Relaxed structures: CuPd(110) on N-ended TaN(10−12) (tungsten carbide structure)

The metal film is strained to fit the substrate, and the learned potential PET-MAD placed it. DFT then relaxed the substrate's upper half and the film's two nearest planes, with the rest of the film rigid.

The strained film alone (16 Cu and 16 Pd atoms), relaxed in r2SCAN+rVV10:
32
Lattice="5.2145 2.6183 0 -3.9441 7.8549 0 0 0 27.1283" pbc="T T F"
Pd 0.118 1.711 15.294
Pd 2.724 3.018 15.304
Cu 0.457 4.329 15.271
Pd -1.846 5.639 15.3
Cu 3.043 5.636 15.296
Pd 0.736 6.94 15.338
Cu -1.524 8.266 15.274
Cu 1.077 9.559 15.298
Cu 1.404 2.407 17.37
Pd -0.868 3.708 17.357
Cu 4.018 3.72 17.374
Pd 1.73 5.018 17.37
Cu -0.588 6.328 17.391
Pd -2.843 7.646 17.358
Cu 2.06 7.656 17.379
Pd -0.238 8.938 17.369
Pd 0.192 1.581 19.46
Pd 2.799 2.89 19.46
Cu 0.51 4.199 19.46
Pd -1.78 5.508 19.46
Cu 3.117 5.508 19.46
Pd 0.827 6.817 19.46
Cu -1.462 8.126 19.46
Cu 1.145 9.435 19.46
Cu 1.496 2.235 21.557
Pd -0.794 3.544 21.557
Cu 4.103 3.544 21.557
Pd 1.813 4.853 21.557
Cu -0.477 6.163 21.557
Pd -2.766 7.472 21.557
Cu 2.131 7.472 21.557
Pd -0.159 8.781 21.557

The substrate's slab alone (21 N and 21 Ta atoms), relaxed in r2SCAN+rVV10:
42
Lattice="5.2145 2.6183 0 -3.9441 7.8549 0 0 0 27.1283" pbc="T T F"
Ta -1.208 2.67 5.5
Ta -2.522 5.289 5.5
Ta -3.837 7.907 5.5
N 0.755 2.019 6.297
N -0.56 4.637 6.297
N -1.874 7.255 6.297
Ta 2.724 3.007 6.587
Ta 1.409 5.625 6.587
Ta 0.094 8.243 6.587
N 4.684 2.351 7.479
N 3.369 4.969 7.479
N 2.054 7.588 7.479
Ta 1.413 0.71 7.897
Ta 0.099 3.328 7.897
Ta -1.216 5.946 7.897
N 2.048 2.667 8.696
N 0.733 5.286 8.696
N -0.582 7.904 8.696
Ta 3.988 3.642 9.161
Ta 2.674 6.26 9.161
Ta 1.359 8.879 9.161
N 0.715 0.359 10.015
N -0.6 2.977 10.015
N -1.915 5.596 10.015
Ta 2.658 1.335 10.377
Ta 1.343 3.953 10.377
Ta 0.029 6.572 10.377
N 3.283 3.288 11.141
N 1.968 5.906 11.141
N 0.653 8.524 11.141
Ta 0.068 1.673 11.769
Ta -1.247 4.292 11.769
Ta -2.562 6.91 11.769
N 1.992 1.001 12.374
N 0.677 3.619 12.374
N -0.638 6.237 12.374
Ta 3.862 1.94 12.881
Ta 2.547 4.558 12.881
Ta 1.232 7.177 12.881
N 4.078 3.688 13.639
N 2.763 6.306 13.639
N 1.448 8.924 13.639

The strained film alone (16 Cu and 16 Pd atoms), relaxed in r2SCAN+rVV10:
32
Lattice="5.2145 2.6183 0 -3.9441 7.8549 0 0 0 27.1283" pbc="T T F"
Pd 0.99 2.099 15.929
Cu -1.299 3.408 15.901
Pd 3.597 3.408 15.929
Cu 1.308 4.717 15.901
Pd -0.982 6.026 15.929
Cu -3.271 7.335 15.901
Pd 1.625 7.335 15.929
Cu -0.664 8.644 15.901
Cu -0.313 1.445 17.992
Cu 2.294 2.754 17.992
Pd 0.004 4.063 17.987
Cu -2.285 5.372 17.992
Pd 2.611 5.372 17.987
Cu 0.322 6.681 17.992
Pd -1.968 7.99 17.987
Pd 0.639 9.3 17.987
Pd 0.992 2.099 20.08
Cu -1.298 3.408 20.08
Pd 3.599 3.408 20.08
Cu 1.309 4.717 20.08
Pd -0.98 6.026 20.08
Cu -3.27 7.335 20.08
Pd 1.627 7.335 20.08
Cu -0.663 8.644 20.08
Cu -0.312 1.444 22.177
Cu 2.295 2.753 22.177
Pd 0.006 4.062 22.177
Cu -2.284 5.372 22.177
Pd 2.613 5.372 22.177
Cu 0.323 6.681 22.177
Pd -1.966 7.99 22.177
Pd 0.641 9.299 22.177
